Relaxed structures: P4/nmm CaHBr(001) on Pm-3m BaSnO3(100)

5 cells of CaHBr(001) on 4 of BaSnO3(100), with [2-10] along [010]; the film is strained by −4.0% and −4.0% in the plane and +5.4% along its normal. The learned potential PET-MAD placed the film on the substrate, for up to three pairs of terminations. DFT then relaxed up to 6 Å on each side of the interface, with the rest of the substrate held and the rest of the film rigid, and the same atoms of each slab alone.

The interface (20 Ba, 30 Br, 30 Ca, 30 H, 60 O and 20 Sn atoms), relaxed in r2SCAN+rVV10:
190
Lattice="8.2465 0 0 0 8.2465 0 0 0 57.6" pbc="T T F"
O 2.059 2.06 6.944
O 6.182 2.06 6.944
O 2.059 6.183 6.944
O 6.182 6.183 6.944
Ba 0.001 4.122 7.068
Ba 4.125 4.122 7.068
Ba 0.001 8.245 7.068
Ba 4.125 8.245 7.068
O 0 2.06 9.004
Sn 2.061 2.059 8.983
O 4.123 2.06 9.004
Sn 6.184 2.059 8.983
O 2.062 4.122 9.005
O 6.185 4.122 9.005
O 0 6.183 9.004
Sn 2.061 6.183 8.983
O 4.123 6.183 9.004
Sn 6.184 6.183 8.983
O 2.062 8.245 9.005
O 6.185 8.245 9.005
O 2.061 2.062 11.054
O 6.184 2.062 11.054
Ba 4.121 4.12 11.083
Ba 8.244 4.12 11.083
O 2.061 6.185 11.054
O 6.184 6.185 11.054
Ba 4.121 8.244 11.083
Ba 8.244 8.244 11.083
O 2.062 0 13.117
O 6.185 0 13.117
O 0 2.062 13.117
Sn 2.062 2.062 13.117
O 4.123 2.062 13.117
Sn 6.185 2.062 13.117
O 2.062 4.123 13.117
O 6.185 4.123 13.117
O 0 6.185 13.117
Sn 2.062 6.185 13.117
O 4.123 6.185 13.117
Sn 6.185 6.185 13.117
Ba 0 0 15.179
Ba 4.123 0 15.179
O 2.062 2.062 15.179
O 6.185 2.062 15.179
Ba 0 4.123 15.179
Ba 4.123 4.123 15.179
O 2.062 6.185 15.179
O 6.185 6.185 15.179
O 2.062 0 17.24
O 6.185 0 17.24
O 0 2.062 17.24
Sn 2.062 2.062 17.24
O 4.123 2.062 17.24
Sn 6.185 2.062 17.24
O 2.062 4.123 17.24
O 6.185 4.123 17.24
O 0 6.185 17.24
Sn 2.062 6.185 17.24
O 4.123 6.185 17.24
Sn 6.185 6.185 17.24
Ba 0 0 19.302
Ba 4.123 0 19.302
O 2.062 2.062 19.302
O 6.185 2.062 19.302
Ba 0 4.123 19.302
Ba 4.123 4.123 19.302
O 2.062 6.185 19.302
O 6.185 6.185 19.302
Sn 6.185 2.062 21.348
O 0.002 2.056 21.358
Sn 2.062 2.062 21.353
O 4.121 2.067 21.359
O 2.055 4.126 21.369
O 6.191 4.126 21.359
O 0.003 6.191 21.369
Sn 2.062 6.185 21.362
O 4.121 6.179 21.369
Sn 6.185 6.185 21.353
O 2.068 8.244 21.368
O 6.179 8.245 21.358
O 2.06 2.059 23.414
O 6.188 2.06 23.393
O 2.06 6.187 23.445
O 6.185 6.188 23.414
Ba 0.004 4.129 23.459
Ba 4.117 4.127 23.458
Ba 0.006 8.243 23.459
Ba 4.12 8.241 23.459
O 6.208 0.006 25.416
O 4.129 2.039 25.408
Sn 2.063 2.062 25.429
Sn 6.186 2.062 25.398
O 8.243 2.087 25.416
O 6.161 4.12 25.408
Sn 6.184 6.186 25.428
O 2.059 0.007 25.499
O 2.066 4.116 25.491
Sn 2.061 6.185 25.476
O 4.13 6.187 25.494
O 8.238 6.181 25.497
Br 0.373 1.176 28.611
Br 3.677 2.836 28.611
Br 6.982 4.476 28.612
Br 2.03 6.132 28.552
Br 5.321 7.781 28.61
Ca 2.853 0.365 29.989
Ca 6.151 2.005 30.023
Ca 1.2 3.647 29.99
Ca 4.51 5.304 29.989
Ca 7.792 6.957 29.99
H 6.976 0.353 31.332
H 4.497 1.18 31.331
H 2.027 2.006 31.327
H 7.803 2.832 31.332
H 5.324 3.659 31.331
H 2.848 4.49 31.311
H 0.388 5.309 31.312
H 6.151 6.13 31.327
H 3.668 6.95 31.312
H 1.207 7.77 31.313
Ca 0.38 1.179 32.646
Ca 3.674 2.834 32.645
Ca 6.978 4.483 32.645
Ca 5.323 7.776 32.646
Ca 2.027 6.13 32.651
Br 2.852 0.357 34.043
Br 6.151 2.006 34.043
Br 1.203 3.656 34.043
Br 4.501 5.305 34.043
Br 7.8 6.954 34.043
Br 0.38 1.18 36.865
Br 3.678 2.829 36.865
Br 6.977 4.479 36.865
Br 2.029 6.128 36.865
Br 5.327 7.777 36.865
Ca 2.853 0.355 38.27
Ca 6.152 2.004 38.27
Ca 1.204 3.653 38.27
Ca 4.502 5.303 38.27
Ca 7.801 6.952 38.27
H 6.977 0.353 39.611
H 4.5 1.181 39.611
H 2.029 2.002 39.611
H 7.799 2.83 39.611
H 5.327 3.652 39.611
H 2.851 4.479 39.611
H 0.379 5.301 39.611
H 6.149 6.129 39.611
H 3.678 6.95 39.611
H 1.202 7.778 39.611
Ca 0.378 1.182 40.948
Ca 3.677 2.831 40.948
Ca 6.975 4.481 40.948
Ca 2.027 6.13 40.948
Ca 5.326 7.779 40.948
Br 2.852 0.357 42.352
Br 6.151 2.006 42.352
Br 1.203 3.656 42.352
Br 4.501 5.305 42.352
Br 7.8 6.954 42.352
Br 0.38 1.18 45.174
Br 3.678 2.829 45.174
Br 6.977 4.479 45.174
Br 2.029 6.128 45.174
Br 5.327 7.777 45.174
Ca 2.849 0.356 46.566
Ca 6.148 2.006 46.566
Ca 1.2 3.655 46.566
Ca 4.499 5.304 46.566
Ca 7.797 6.954 46.566
H 6.971 0.354 47.9
H 4.501 1.181 47.899
H 2.023 2.004 47.9
H 7.799 2.83 47.899
H 5.322 3.653 47.9
H 2.851 4.48 47.899
H 0.374 5.302 47.9
H 6.15 6.129 47.899
H 3.672 6.952 47.9
H 1.202 7.778 47.899
Ca 0.377 1.183 49.229
Ca 3.676 2.833 49.229
Ca 6.975 4.482 49.229
Ca 2.027 6.131 49.229
Ca 5.325 7.781 49.229
Br 2.852 0.358 50.657
Br 6.15 2.008 50.657
Br 1.202 3.657 50.657
Br 4.501 5.306 50.657
Br 7.799 6.956 50.657

The strained slab of P4/nmm CaHBr(001) alone (30 Br, 30 Ca and 30 H atoms), relaxed in r2SCAN+rVV10:
90
Lattice="8.2465 0 0 0 8.2465 0 0 0 35.84" pbc="T T F"
Br 0.378 1.182 6.871
Br 3.677 2.831 6.87
Br 6.976 4.481 6.871
Br 2.026 6.129 6.871
Br 5.325 7.778 6.872
Ca 2.851 0.357 8.296
Ca 6.151 2.007 8.296
Ca 1.202 3.657 8.297
Ca 4.501 5.307 8.296
Ca 7.799 6.955 8.301
H 6.974 0.353 9.627
H 4.499 1.18 9.626
H 2.027 2.003 9.627
H 7.8 2.829 9.627
H 5.326 3.652 9.628
H 2.851 4.479 9.627
H 0.377 5.302 9.629
H 6.149 6.129 9.629
H 3.676 6.951 9.628
H 1.2 7.776 9.628
Ca 0.378 1.18 10.961
Ca 3.676 2.83 10.959
Ca 6.974 4.478 10.961
Ca 2.027 6.128 10.961
Ca 5.325 7.778 10.961
Br 2.853 0.354 12.356
Br 6.151 2.003 12.356
Br 1.204 3.653 12.356
Br 4.502 5.302 12.356
Br 7.801 6.951 12.356
Br 0.38 1.177 15.178
Br 3.679 2.826 15.178
Br 6.978 4.476 15.178
Br 2.03 6.125 15.178
Br 5.328 7.774 15.178
Ca 2.854 0.352 16.582
Ca 6.152 2.001 16.582
Ca 1.204 3.65 16.582
Ca 4.503 5.3 16.582
Ca 7.802 6.949 16.582
H 6.978 0.35 17.923
H 4.501 1.178 17.923
H 2.03 2 17.923
H 7.8 2.827 17.923
H 5.328 3.649 17.923
H 2.852 4.476 17.923
H 0.38 5.298 17.923
H 6.15 6.126 17.923
H 3.679 6.947 17.923
H 1.202 7.775 17.923
Ca 0.379 1.179 19.261
Ca 3.678 2.828 19.261
Ca 6.976 4.478 19.261
Ca 2.028 6.127 19.261
Ca 5.327 7.776 19.261
Br 2.853 0.354 20.664
Br 6.151 2.003 20.664
Br 1.204 3.653 20.664
Br 4.502 5.302 20.664
Br 7.801 6.951 20.664
Br 0.38 1.177 23.486
Br 3.679 2.826 23.486
Br 6.978 4.476 23.486
Br 2.03 6.125 23.486
Br 5.328 7.774 23.486
Ca 2.85 0.353 24.879
Ca 6.149 2.003 24.879
Ca 1.201 3.652 24.879
Ca 4.5 5.301 24.879
Ca 7.798 6.951 24.879
H 6.972 0.351 26.213
H 4.501 1.178 26.211
H 2.024 2.001 26.213
H 7.8 2.828 26.211
H 5.323 3.65 26.213
H 2.852 4.477 26.211
H 0.375 5.299 26.213
H 6.151 6.126 26.211
H 3.673 6.949 26.213
H 1.203 7.776 26.211
Ca 0.378 1.181 27.542
Ca 3.677 2.83 27.542
Ca 6.976 4.479 27.542
Ca 2.028 6.128 27.542
Ca 5.326 7.778 27.542
Br 2.852 0.356 28.97
Br 6.151 2.005 28.97
Br 1.203 3.654 28.97
Br 4.502 5.303 28.97
Br 7.8 6.953 28.97

The interface (20 Ba, 30 Br, 30 Ca, 30 H, 60 O and 20 Sn atoms), relaxed in r2SCAN+rVV10:
190
Lattice="8.2465 0 0 0 8.2465 0 0 0 57.6" pbc="T T F"
O 4.122 2.059 6.833
O 8.245 2.059 6.833
O 2.064 4.122 6.833
O 6.187 4.122 6.833
O 4.122 6.182 6.833
O 8.245 6.182 6.833
O 2.064 8.245 6.833
O 6.187 8.245 6.833
Sn 2.06 2.06 6.852
Sn 6.183 2.06 6.852
Sn 2.06 6.184 6.852
Sn 6.183 6.184 6.852
Ba 4.122 4.12 8.824
Ba 8.245 4.12 8.824
Ba 4.122 8.243 8.824
Ba 8.245 8.243 8.824
O 2.062 2.061 8.878
O 6.185 2.061 8.878
O 2.062 6.184 8.878
O 6.185 6.184 8.878
O 0.001 2.061 10.934
Sn 2.062 2.06 10.94
O 4.124 2.061 10.934
Sn 6.186 2.06 10.94
O 2.064 4.122 10.934
O 6.187 4.122 10.934
O 0.001 6.184 10.934
Sn 2.062 6.183 10.94
O 4.124 6.184 10.934
Sn 6.186 6.183 10.94
O 2.064 8.245 10.934
O 6.187 8.245 10.934
Ba 0 0 12.994
Ba 4.123 0 12.994
O 2.062 2.062 12.994
O 6.185 2.062 12.994
Ba 0 4.123 12.994
Ba 4.123 4.123 12.994
O 2.062 6.185 12.994
O 6.185 6.185 12.994
O 2.062 0 15.056
O 6.185 0 15.056
O 0 2.062 15.056
Sn 2.062 2.062 15.056
O 4.123 2.062 15.056
Sn 6.185 2.062 15.056
O 2.062 4.123 15.056
O 6.185 4.123 15.056
O 0 6.185 15.056
Sn 2.062 6.185 15.056
O 4.123 6.185 15.056
Sn 6.185 6.185 15.056
Ba 0 0 17.118
Ba 4.123 0 17.118
O 2.062 2.062 17.118
O 6.185 2.062 17.118
Ba 0 4.123 17.118
Ba 4.123 4.123 17.118
O 2.062 6.185 17.118
O 6.185 6.185 17.118
O 2.062 0 19.179
O 6.185 0 19.179
O 0 2.062 19.179
Sn 2.062 2.062 19.179
O 4.123 2.062 19.179
Sn 6.185 2.062 19.179
O 2.062 4.123 19.179
O 6.185 4.123 19.179
O 0 6.185 19.179
Sn 2.062 6.185 19.179
O 4.123 6.185 19.179
Sn 6.185 6.185 19.179
Ba 0 0 21.223
Ba 4.124 0 21.223
O 2.062 2.059 21.239
O 6.188 2.061 21.24
Ba 0 4.124 21.223
Ba 4.124 4.124 21.219
O 2.058 6.186 21.24
O 6.186 6.189 21.24
O 6.194 0.002 23.298
O 0.003 2.063 23.293
Sn 2.064 2.059 23.318
O 4.127 2.054 23.283
Sn 6.189 2.063 23.32
O 2.063 4.121 23.281
O 6.184 4.126 23.285
Sn 2.058 6.184 23.319
O 4.122 6.195 23.284
Sn 6.184 6.188 23.322
O 8.243 6.183 23.296
O 2.054 8.244 23.293
Ba 8.245 0.002 25.238
Ba 0.001 4.122 25.23
Ba 4.125 4.125 25.203
Ba 4.125 8.245 25.234
O 2.073 2.056 25.354
O 6.193 2.072 25.359
O 2.056 6.175 25.356
O 6.172 6.19 25.363
Br 6.049 0.545 28.614
Br 1.085 2.198 28.628
Br 7.707 5.504 28.626
Br 2.745 7.161 28.626
Br 4.394 3.843 28.668
Ca 6.878 3.019 30.046
Ca 1.916 4.677 30.049
Ca 5.225 6.333 30.028
Ca 3.566 1.368 30.053
Ca 0.274 7.977 30.065
H 1.922 0.552 31.383
H 7.692 1.376 31.381
H 5.222 2.198 31.371
H 2.745 3.025 31.374
H 0.273 3.851 31.379
H 6.047 4.677 31.365
H 3.574 5.503 31.367
H 1.099 6.324 31.378
H 6.869 7.146 31.373
H 4.4 7.971 31.375
Ca 6.045 0.55 32.706
Ca 1.098 2.202 32.708
Ca 4.398 3.852 32.698
Ca 7.693 5.498 32.705
Ca 2.75 7.147 32.705
Br 3.572 1.376 34.097
Br 6.871 3.025 34.097
Br 1.923 4.675 34.097
Br 5.221 6.324 34.097
Br 0.273 7.973 34.097
Br 6.048 0.55 36.919
Br 1.1 2.199 36.919
Br 4.398 3.848 36.919
Br 7.697 5.498 36.919
Br 2.749 7.147 36.919
Ca 3.573 1.374 38.324
Ca 6.872 3.023 38.324
Ca 1.924 4.672 38.324
Ca 5.222 6.322 38.324
Ca 0.274 7.971 38.324
H 1.922 0.55 39.664
H 7.697 1.372 39.664
H 5.22 2.2 39.664
H 2.749 3.022 39.664
H 0.272 3.849 39.664
H 6.047 4.671 39.664
H 3.571 5.498 39.664
H 1.099 6.32 39.664
H 6.87 7.148 39.664
H 4.398 7.97 39.664
Ca 6.046 0.552 41.002
Ca 1.098 2.201 41.002
Ca 4.397 3.85 41.002
Ca 7.695 5.5 41.002
Ca 2.748 7.149 41.002
Br 3.572 1.376 42.406
Br 6.871 3.025 42.406
Br 1.923 4.675 42.406
Br 5.221 6.324 42.406
Br 0.273 7.973 42.406
Br 6.048 0.55 45.228
Br 1.1 2.199 45.228
Br 4.398 3.848 45.228
Br 7.697 5.498 45.228
Br 2.749 7.147 45.228
Ca 3.57 1.375 46.62
Ca 6.868 3.025 46.62
Ca 1.92 4.674 46.62
Ca 5.219 6.323 46.62
Ca 0.271 7.973 46.62
H 1.922 0.551 47.953
H 7.691 1.373 47.954
H 5.221 2.2 47.953
H 2.743 3.023 47.954
H 0.273 3.849 47.953
H 6.042 4.672 47.954
H 3.571 5.499 47.953
H 1.094 6.321 47.954
H 6.87 7.148 47.953
H 4.393 7.971 47.954
Ca 6.045 0.553 49.283
Ca 1.097 2.202 49.283
Ca 4.396 3.852 49.283
Ca 7.695 5.501 49.283
Ca 2.747 7.15 49.283
Br 3.572 1.377 50.711
Br 6.87 3.027 50.711
Br 1.922 4.676 50.711
Br 5.221 6.325 50.711
Br 0.273 7.975 50.711
